Relaxed structures from a DFT study of the etch step (*Ge)GeF3 + HF(g) → *GeH + GeF4(g) (HF breaking the last Ge-Ge back bond; once the site has reacted with 2 HF) on Ge(111), with one H on each top Ge atom

They can include metastable forms, forms that only their symmetry keeps from distorting, and reference structures, such as a clean host or a free molecule. Many lattices were held, and may come from another functional. Learned potentials proposed many of the starting structures, and made any amorphous part.

A slab (4 F, 54 Ge and 20 H atoms), relaxed in r2SCAN+rVV10 with the first 27 atoms held:
78
Lattice="11.9997 0 0 -5.9999 10.3921 0 0 0 27.5" pbc="T T F"
H 0 0 6
H 4 0 6
H 8 0 6
H -2 3.464 6
H 2 3.464 6
H 6 3.464 6
H -4 6.928 6
H 0 6.928 6
H 4 6.928 6
Ge 0 0 7.541
Ge 4 0 7.541
Ge 8 0 7.541
Ge -2 3.464 7.541
Ge 2 3.464 7.541
Ge 6 3.464 7.541
Ge -4 6.928 7.541
Ge 0 6.928 7.541
Ge 4 6.928 7.541
Ge 0 2.309 8.358
Ge 4 2.309 8.358
Ge 8 2.309 8.358
Ge -2 5.773 8.358
Ge 2 5.773 8.358
Ge 6 5.773 8.358
Ge -4 9.237 8.358
Ge 0 9.237 8.358
Ge 4 9.237 8.358
Ge 0.005 2.312 10.795
Ge 4.01 2.296 10.773
Ge 8.017 2.312 10.796
Ge 6.005 5.749 10.816
Ge -1.988 5.77 10.797
Ge 2.008 5.778 10.793
Ge -4.037 9.213 10.833
Ge -0.035 9.256 10.76
Ge 3.979 9.251 10.808
Ge 1.951 8.11 11.542
Ge 2.012 1.153 11.586
Ge 6.016 1.157 11.591
Ge 10.015 1.163 11.647
Ge 0.018 4.619 11.62
Ge 4.004 4.589 11.601
Ge 8.021 4.616 11.639
Ge -2.001 8.081 11.606
Ge 5.931 8.043 11.705
Ge 1.977 8.172 13.947
Ge 2.102 1.204 14.007
Ge 6.079 1.153 14.016
Ge 4.092 4.485 14.032
Ge -1.877 8.099 14.04
Ge 10.046 1.175 14.096
Ge 0.058 4.627 14.064
Ge 8.056 4.623 14.086
H 3.329 7.493 14.197
Ge 6.209 8.202 14.2
H 4.152 5.966 14.47
Ge 4.08 0.02 14.818
Ge 0.107 6.933 14.843
Ge 8.043 0.014 14.853
Ge 0.119 0.146 14.873
Ge 6.092 3.412 14.87
Ge -1.936 3.485 14.877
Ge 2.057 3.478 14.858
Ge -3.818 6.931 14.886
Ge 4.951 7.305 16.159
H 4.062 0.029 16.366
H 0.211 0.232 16.406
H 6.081 3.297 16.404
H 2.06 3.428 16.402
H -1.938 3.489 16.423
H -3.791 6.933 16.432
H 0.105 6.971 16.386
H 1.952 10.358 16.387
F 3.28 7.219 16.642
F 5.562 5.791 16.765
F 5.502 8.341 17.497
F 10.06 0.072 17.739
H 4.599 9.694 17.791

A slab (4 F, 54 Ge and 20 H atoms), relaxed in r2SCAN+rVV10 with the first 27 atoms held:
78
Lattice="11.9997 0 0 -5.9999 10.3921 0 0 0 27.5" pbc="T T F"
H 0 0 6
H 4 0 6
H 8 0 6
H -2 3.464 6
H 2 3.464 6
H 6 3.464 6
H -4 6.928 6
H 0 6.928 6
H 4 6.928 6
Ge 0 0 7.541
Ge 4 0 7.541
Ge 8 0 7.541
Ge -2 3.464 7.541
Ge 2 3.464 7.541
Ge 6 3.464 7.541
Ge -4 6.928 7.541
Ge 0 6.928 7.541
Ge 4 6.928 7.541
Ge 0 2.309 8.358
Ge 4 2.309 8.358
Ge 8 2.309 8.358
Ge -2 5.773 8.358
Ge 2 5.773 8.358
Ge 6 5.773 8.358
Ge -4 9.237 8.358
Ge 0 9.237 8.358
Ge 4 9.237 8.358
Ge 0.008 2.331 10.799
Ge 4.01 2.262 10.761
Ge 8.013 2.304 10.793
Ge 6.01 5.75 10.797
Ge -1.995 5.777 10.795
Ge 2.015 5.776 10.794
Ge -4.044 9.227 10.848
Ge -0.02 9.236 10.774
Ge 3.966 9.239 10.815
Ge 4.018 4.56 11.537
Ge 6.017 1.142 11.594
Ge 2.003 1.175 11.621
Ge 10.024 1.16 11.628
Ge 0.016 4.641 11.624
Ge 8.022 4.606 11.628
Ge -2.015 8.088 11.607
Ge 1.96 8.089 11.611
Ge 5.925 8.045 11.706
Ge 4.231 4.59 13.941
Ge 6.078 1.115 14.019
Ge 2.168 1.422 14.046
Ge -2.037 8.128 14.037
Ge 1.916 8.131 14.04
Ge 10.021 1.172 14.075
Ge 8.085 4.571 14.07
Ge 0.052 4.705 14.069
H 4.634 6.113 14.085
Ge 5.917 7.739 14.223
H 3.13 7.288 14.447
H 6.525 9.361 14.587
Ge 4.037 0.053 14.83
Ge 6.113 3.386 14.853
Ge -1.903 3.475 14.857
Ge 2.155 3.744 14.86
Ge -3.92 6.853 14.878
Ge -0.052 7.005 14.864
Ge 2.051 10.384 14.894
Ge 0.151 0.494 15.008
F 4.162 9.265 16.292
H 4.041 0.048 16.378
H 7.91 0.062 16.422
H 6.048 3.335 16.389
H -1.923 3.47 16.404
H 2.181 3.678 16.402
H -3.851 6.855 16.417
H -0.049 7 16.408
H 0.213 0.46 16.542
F 5.451 5.883 16.463
Ge 4.802 7.574 16.463
F 3.231 7.001 16.94
F 5.841 8.056 17.762

A slab (4 F, 54 Ge and 20 H atoms), relaxed in r2SCAN+rVV10 with the first 27 atoms held:
78
Lattice="11.9997 0 0 -5.9999 10.3921 0 0 0 27.5" pbc="T T F"
H 0 0 6
H 4 0 6
H 8 0 6
H -2 3.464 6
H 2 3.464 6
H 6 3.464 6
H -4 6.928 6
H 0 6.928 6
H 4 6.928 6
Ge 0 0 7.541
Ge 4 0 7.541
Ge 8 0 7.541
Ge -2 3.464 7.541
Ge 2 3.464 7.541
Ge 6 3.464 7.541
Ge -4 6.928 7.541
Ge 0 6.928 7.541
Ge 4 6.928 7.541
Ge 0 2.309 8.358
Ge 4 2.309 8.358
Ge 8 2.309 8.358
Ge -2 5.773 8.358
Ge 2 5.773 8.358
Ge 6 5.773 8.358
Ge -4 9.237 8.358
Ge 0 9.237 8.358
Ge 4 9.237 8.358
Ge 0.003 2.322 10.799
Ge 4.014 2.287 10.781
Ge 8.011 2.3 10.795
Ge -2.006 5.779 10.795
Ge 2.005 5.769 10.798
Ge 6.012 5.772 10.785
Ge -4.041 9.223 10.813
Ge -0.003 9.225 10.79
Ge 4.024 9.2 10.802
Ge 6.017 1.136 11.607
Ge 10.016 1.13 11.595
Ge 2.005 1.167 11.608
Ge -0.001 4.633 11.621
Ge 4.022 4.599 11.567
Ge 8.005 4.606 11.614
Ge -2.022 8.094 11.601
Ge 1.999 8.078 11.616
Ge 5.99 8.041 11.709
Ge 6.044 1.105 14.047
Ge 9.994 1.158 14.042
Ge 2.134 1.393 14.046
Ge 4.151 4.59 13.991
Ge -2.14 8.105 14.033
Ge 8.021 4.623 14.057
Ge -0.005 4.688 14.067
Ge 1.858 8.089 14.053
H -5.302 9.378 14.084
Ge 5.645 7.911 14.194
H 4.446 6.072 14.404
H 3.021 7.274 14.637
Ge 3.999 0.022 14.835
Ge 6.073 3.388 14.838
Ge -1.974 3.471 14.843
Ge 7.864 6.942 14.812
Ge -0.152 6.993 14.849
Ge 0.124 0.306 14.86
Ge 2.079 3.688 14.864
Ge 2.029 10.356 14.869
H 3.999 0.027 16.387
H -1.986 3.446 16.394
H 6.027 3.389 16.385
H 2.101 3.606 16.41
H 8.001 6.907 16.36
H -0.138 6.987 16.397
H -5.814 10.348 16.36
H 2.015 10.384 16.417
F 5.27 6.048 17.085
F 2.529 6.455 17.159
F 4.236 8.646 17.319
Ge 4.029 7.013 17.722
F 4.063 6.875 19.41

A slab (4 F, 54 Ge and 20 H atoms), relaxed in r2SCAN+rVV10 with the first 27 atoms held:
78
Lattice="11.9997 0 0 -5.9999 10.3921 0 0 0 27.5" pbc="T T F"
H 0 0 6
H 4 0 6
H 8 0 6
H -2 3.464 6
H 2 3.464 6
H 6 3.464 6
H -4 6.928 6
H 0 6.928 6
H 4 6.928 6
Ge 0 0 7.541
Ge 4 0 7.541
Ge 8 0 7.541
Ge -2 3.464 7.541
Ge 2 3.464 7.541
Ge 6 3.464 7.541
Ge -4 6.928 7.541
Ge 0 6.928 7.541
Ge 4 6.928 7.541
Ge 0 2.309 8.358
Ge 4 2.309 8.358
Ge 8 2.309 8.358
Ge -2 5.773 8.358
Ge 2 5.773 8.358
Ge 6 5.773 8.358
Ge -4 9.237 8.358
Ge 0 9.237 8.358
Ge 4 9.237 8.358
Ge 0.004 2.312 10.795
Ge 4.007 2.296 10.773
Ge 8.018 2.312 10.798
Ge -1.991 5.771 10.797
Ge 2.003 5.778 10.791
Ge 6.006 5.751 10.814
Ge -4.041 9.213 10.832
Ge 3.977 9.248 10.806
Ge -0.041 9.26 10.758
Ge 1.944 8.111 11.531
Ge 2.01 1.152 11.589
Ge 6.014 1.16 11.593
Ge 10.016 1.159 11.646
Ge 0.015 4.619 11.621
Ge 4.003 4.593 11.594
Ge 8.02 4.616 11.641
Ge -2.005 8.082 11.604
Ge 5.929 8.043 11.707
Ge 1.972 8.164 13.934
Ge 6.079 1.145 14.022
Ge 2.106 1.207 14.011
Ge 4.097 4.48 14.022
Ge -1.885 8.096 14.037
Ge 10.054 1.169 14.097
Ge 0.059 4.627 14.065
Ge 8.056 4.62 14.089
H 3.319 7.471 14.172
Ge 6.203 8.201 14.204
H 4.176 5.962 14.454
Ge 4.077 0.014 14.822
Ge 8.051 0.003 14.847
Ge 0.102 6.934 14.841
Ge 0.129 0.144 14.884
Ge 6.091 3.407 14.87
Ge -1.934 3.479 14.879
Ge 2.062 3.484 14.859
Ge -3.826 6.927 14.888
Ge 4.914 7.301 16.144
H 4.056 0.019 16.369
H 0.221 0.223 16.416
H 6.06 3.314 16.406
H 2.067 3.437 16.403
H -1.934 3.484 16.424
H -3.783 6.937 16.432
H 0.103 6.979 16.384
H 1.97 10.334 16.383
F 3.242 7.112 16.592
F 5.604 5.831 16.777
F 5.354 8.391 17.478
F 10.082 0.235 17.796
H 4.53 9.801 17.803

A slab (4 F, 54 Ge and 20 H atoms), relaxed in r2SCAN+rVV10 with the first 27 atoms held:
78
Lattice="11.9997 0 0 -5.9999 10.3921 0 0 0 27.5" pbc="T T F"
H 0 0 6
H 4 0 6
H 8 0 6
H -2 3.464 6
H 2 3.464 6
H 6 3.464 6
H -4 6.928 6
H 0 6.928 6
H 4 6.928 6
Ge 0 0 7.541
Ge 4 0 7.541
Ge 8 0 7.541
Ge -2 3.464 7.541
Ge 2 3.464 7.541
Ge 6 3.464 7.541
Ge -4 6.928 7.541
Ge 0 6.928 7.541
Ge 4 6.928 7.541
Ge 0 2.309 8.358
Ge 4 2.309 8.358
Ge 8 2.309 8.358
Ge -2 5.773 8.358
Ge 2 5.773 8.358
Ge 6 5.773 8.358
Ge -4 9.237 8.358
Ge 0 9.237 8.358
Ge 4 9.237 8.358
Ge 0.008 2.311 10.795
Ge 4.006 2.29 10.775
Ge 8.016 2.313 10.796
Ge -1.99 5.772 10.796
Ge 2.01 5.779 10.791
Ge 5.995 5.751 10.812
Ge -4.043 9.208 10.834
Ge 3.979 9.248 10.807
Ge -0.034 9.256 10.76
Ge 1.951 8.109 11.544
Ge 2.009 1.147 11.594
Ge 6.015 1.157 11.594
Ge 10.015 1.163 11.639
Ge 0.019 4.622 11.609
Ge 4 4.583 11.601
Ge 8.014 4.62 11.626
Ge -2.002 8.082 11.606
Ge 5.927 8.04 11.713
Ge 2.099 1.207 14.021
Ge 6.077 1.154 14.023
Ge 4.09 4.501 14.03
Ge -1.879 8.103 14.038
Ge 1.988 8.172 13.95
Ge 10.059 1.166 14.09
Ge 0.076 4.647 14.051
Ge 8.036 4.643 14.071
H 3.33 7.479 14.21
Ge 6.188 8.199 14.212
H 4.143 5.983 14.444
Ge 4.077 0.02 14.826
Ge -1.937 3.503 14.809
Ge 0.109 6.948 14.844
Ge 8.051 0.015 14.85
Ge 0.125 0.14 14.895
Ge 6.085 3.418 14.868
Ge 2.062 3.486 14.858
Ge -3.824 6.943 14.879
Ge 5.005 7.362 16.221
H 4.064 0.021 16.373
H 0.155 0.204 16.431
H 6.076 3.314 16.403
H 2.052 3.449 16.403
H -1.935 3.576 16.373
H -3.786 6.925 16.424
H 0.104 6.972 16.388
H 1.988 10.345 16.387
F 5.521 5.773 16.725
F 3.321 7.332 16.663
H 9.998 2.173 17.319
F 5.663 8.322 17.509
F 9.958 1.294 17.622

A slab (4 F, 54 Ge and 20 H atoms), relaxed in r2SCAN+rVV10 with the first 27 atoms held:
78
Lattice="11.9997 0 0 -5.9999 10.3921 0 0 0 27.5" pbc="T T F"
H 0 0 6
H 4 0 6
H 8 0 6
H -2 3.464 6
H 2 3.464 6
H 6 3.464 6
H -4 6.928 6
H 0 6.928 6
H 4 6.928 6
Ge 0 0 7.541
Ge 4 0 7.541
Ge 8 0 7.541
Ge -2 3.464 7.541
Ge 2 3.464 7.541
Ge 6 3.464 7.541
Ge -4 6.928 7.541
Ge 0 6.928 7.541
Ge 4 6.928 7.541
Ge 0 2.309 8.358
Ge 4 2.309 8.358
Ge 8 2.309 8.358
Ge -2 5.773 8.358
Ge 2 5.773 8.358
Ge 6 5.773 8.358
Ge -4 9.237 8.358
Ge 0 9.237 8.358
Ge 4 9.237 8.358
Ge 0.014 2.323 10.797
Ge 4.027 2.291 10.775
Ge 8.019 2.314 10.8
Ge -1.986 5.768 10.797
Ge 2.023 5.767 10.795
Ge 6.009 5.751 10.806
Ge -4.023 9.233 10.827
Ge -0.019 9.248 10.769
Ge 3.971 9.258 10.802
Ge 6.028 1.148 11.614
Ge 2.023 1.171 11.599
Ge 10.024 1.17 11.638
Ge 0.024 4.628 11.63
Ge 4.022 4.578 11.604
Ge 8.022 4.621 11.641
Ge -2.004 8.081 11.599
Ge 1.961 8.091 11.563
Ge 5.935 8.057 11.659
Ge 2.134 1.288 14.027
Ge 4.143 4.546 14.029
Ge -1.965 8.104 14.034
Ge 1.939 8.116 13.973
Ge 6.094 1.123 14.052
Ge 10.054 1.172 14.085
Ge 0.057 4.646 14.078
Ge 8.047 4.602 14.092
Ge 6.28 8.29 14.112
H 3.16 7.282 14.334
H 4.321 6.015 14.413
Ge 4.063 0.021 14.831
Ge 0.013 6.957 14.844
Ge 0.154 0.194 14.857
Ge 6.087 3.394 14.88
Ge -1.932 3.48 14.878
Ge 2.1 3.573 14.876
Ge -3.898 6.904 14.896
Ge 2.077 10.36 14.854
F 4.934 7.872 15.442
H 4.042 0.008 16.38
H 0.189 0.125 16.4
H 6.067 3.347 16.42
H -1.941 3.476 16.426
H 2.09 3.491 16.417
H -3.858 6.98 16.436
H 0.013 6.994 16.388
H 2.045 10.326 16.398
F 3.075 6.347 16.757
F 5.648 5.878 17.063
Ge 4.514 7.213 17.327
F 10.242 0.057 18.181
H 4.356 9.522 18.169

A slab (53 Ge and 20 H atoms), relaxed in r2SCAN+rVV10 with the first 27 atoms held:
73
Lattice="11.9997 0 0 -5.9999 10.3921 0 0 0 27.5" pbc="T T F"
H 0 0 6
H 4 0 6
H 8 0 6
H -2 3.464 6
H 2 3.464 6
H 6 3.464 6
H -4 6.928 6
H 0 6.928 6
H 4 6.928 6
Ge 0 0 7.541
Ge 4 0 7.541
Ge 8 0 7.541
Ge -2 3.464 7.541
Ge 2 3.464 7.541
Ge 6 3.464 7.541
Ge -4 6.928 7.541
Ge 0 6.928 7.541
Ge 4 6.928 7.541
Ge 0 2.309 8.358
Ge 4 2.309 8.358
Ge 8 2.309 8.358
Ge -2 5.773 8.358
Ge 2 5.773 8.358
Ge 6 5.773 8.358
Ge -4 9.237 8.358
Ge 0 9.237 8.358
Ge 4 9.237 8.358
Ge -0.002 2.308 10.794
Ge 4 2.31 10.789
Ge 8.001 2.307 10.795
Ge -1.998 5.772 10.795
Ge 2.003 5.771 10.801
Ge 6.002 5.771 10.8
Ge -4.003 9.235 10.792
Ge 0.004 9.235 10.79
Ge 4.001 9.235 10.801
Ge 2.001 1.154 11.604
Ge 6 1.152 11.606
Ge 10.001 1.151 11.616
Ge 0.002 4.616 11.614
Ge 4.004 4.614 11.619
Ge 8.004 4.615 11.614
Ge -1.997 8.082 11.605
Ge 2.002 8.08 11.62
Ge 6.002 8.079 11.622
Ge 6.002 1.15 14.046
Ge 2.001 1.155 14.044
Ge -1.992 8.078 14.046
Ge 10.001 1.151 14.059
Ge 4.007 4.495 14.055
Ge 0.003 4.616 14.056
Ge 8.003 4.614 14.056
Ge 1.904 8.138 14.056
Ge 6.116 8.142 14.056
H 4.01 5.91 14.643
H 3.135 7.435 14.642
H 4.902 7.442 14.658
Ge 0.021 0.027 14.847
Ge 7.986 0.024 14.848
Ge 1.988 3.436 14.848
Ge 6.024 3.43 14.848
Ge -1.995 3.461 14.841
Ge -3.957 6.922 14.846
Ge -0.025 6.922 14.848
Ge -1.999 10.388 14.831
H 0.032 0.033 16.397
H 7.978 0.025 16.397
H 1.987 3.421 16.397
H 6.025 3.421 16.397
H -1.995 3.459 16.392
H -3.945 6.925 16.395
H -0.033 6.926 16.398
H -1.999 10.387 16.382

A slab (53 Ge and 20 H atoms), relaxed in r2SCAN+rVV10 with the first 27 atoms held:
73
Lattice="11.9997 0 0 -5.9999 10.3921 0 0 0 27.5" pbc="T T F"
H 0 0 6
H 4 0 6
H 8 0 6
H -2 3.464 6
H 2 3.464 6
H 6 3.464 6
H -4 6.928 6
H 0 6.928 6
H 4 6.928 6
Ge 0 0 7.541
Ge 4 0 7.541
Ge 8 0 7.541
Ge -2 3.464 7.541
Ge 2 3.464 7.541
Ge 6 3.464 7.541
Ge -4 6.928 7.541
Ge 0 6.928 7.541
Ge 4 6.928 7.541
Ge 0 2.309 8.358
Ge 4 2.309 8.358
Ge 8 2.309 8.358
Ge -2 5.773 8.358
Ge 2 5.773 8.358
Ge 6 5.773 8.358
Ge -4 9.237 8.358
Ge 0 9.237 8.358
Ge 4 9.237 8.358
Ge 0.008 2.328 10.798
Ge 4.013 2.294 10.783
Ge 8.012 2.302 10.793
Ge -2.005 5.784 10.795
Ge 2.01 5.775 10.797
Ge 6.016 5.782 10.784
Ge -4.045 9.231 10.814
Ge -0.001 9.224 10.795
Ge 4.027 9.202 10.801
Ge 6.016 1.139 11.605
Ge 10.02 1.134 11.587
Ge 2.007 1.174 11.616
Ge 0.002 4.639 11.615
Ge 4.027 4.607 11.566
Ge 8.005 4.609 11.607
Ge -2.028 8.099 11.606
Ge 2.005 8.079 11.623
Ge 5.989 8.046 11.721
Ge 6.039 1.106 14.048
Ge 9.992 1.162 14.031
Ge 4.149 4.602 13.991
Ge 8.018 4.625 14.047
Ge -2.158 8.105 14.041
Ge 2.128 1.396 14.057
Ge -0.009 4.69 14.059
Ge 1.858 8.086 14.062
H -5.294 9.37 14.091
Ge 5.626 7.925 14.21
H 4.446 6.078 14.428
H 2.995 7.265 14.688
Ge 3.996 0.024 14.84
Ge 6.07 3.392 14.828
Ge -1.978 3.474 14.833
Ge 7.844 6.938 14.817
Ge -0.161 6.995 14.842
Ge 0.116 0.3 14.861
Ge 2.076 3.697 14.859
Ge 2.03 10.36 14.859
H 4.001 0.027 16.391
H 8.031 0.007 16.407
H -1.981 3.449 16.385
H 6.035 3.409 16.378
H 2.091 3.638 16.406
H 7.983 6.884 16.366
H -0.13 6.973 16.391
H -5.836 10.342 16.364
